Computed properties of MoRu4Al3 (I4/mmm)

The starting structure is a guess, made by putting other elements into another crystal's structure, and relaxing or resizing it with learned potentials.

The geometry is from r2SCAN (our DFT code, 500 eV cutoff) under symmetry constraints. Single-point runs followed with the hybrid HSE06 (our DFT code). Values from PBEsol (our DFT code) and the machine-learned potential MACE-MPA-0 follow a separate relaxation.

Computing times, on virtual CPUs of a shared AMD EPYC server
Method | k-points | One run
r2SCAN (our DFT code) | 9×9×9 | 54 s on 1 CPU
r2SCAN (VASP) | 9×9×9 | not given
PBEsol (our DFT code) | 9×9×9 | 30 s on 1 CPU
r2SCAN+SOC (our DFT code) | 9×9×9 | 1.8 min on 2 CPUs
HSE06 (our DFT code) | 9×9×9 | 2.7 min on 8 CPUs
HISS (our DFT code) | 9×9×9 | 2.5 min on 8 CPUs
MACE-MPA-0 | n/a | under 1 s on 1 CPU
One run is the wall time to compute the 8-atom cell from scratch, at fixed geometry with those k-points, plus any analysis of its bands, orbitals and charges, which differs between methods.

HSE06 tends to make a metal's bands too wide and its moments too large, so a GGA is often nearer to measurement. The density of states is a broadened average over interpolated bands, and can be 20% or more from the value at the Fermi level itself.

The crystal is tetragonal (I4/mmm). Its primitive cell in POSCAR format:
MoRu4Al3
1.0
4.2579 0 0
0 4.2579 0
-2.1289 -2.1289 6.0205
Al Mo Ru
3 1 4
Direct
0.5 0.5 0
0.2519 0.2519 0.5039
0.7481 0.7481 0.4961
0 0 0
0.1258 0.6258 0.2517
0.8742 0.3742 0.7483
0.6258 0.1258 0.2517
0.3742 0.8742 0.7483

Property | r2SCAN | HSE06 | PBEsol | MACE-MPA-0
Formation energy (eV/atom) | −0.636 | n/a | −0.545 | −0.551
Volume per atom (Å³) | 13.64 | n/a | 13.51 | 14.00
Bulk modulus (GPa) | n/a | n/a | 245 | 252
Density of states at E_F (states/eV per atom) | 0.35 | 0.23 | 0.41 | n/a
Shear modulus (GPa) | n/a | n/a | 119 | 128
Debye temperature from elasticity (K) | n/a | n/a | 509 | 531
Highest phonon at Γ (cm⁻¹) | n/a | n/a | 378 | 335

It has no band gap in r2SCAN, and the states at the Fermi level are mainly Ru d. It has none in HSE06 or HISS either.

At 0 K, PBEsol finds no imaginary vibration at the zone centre.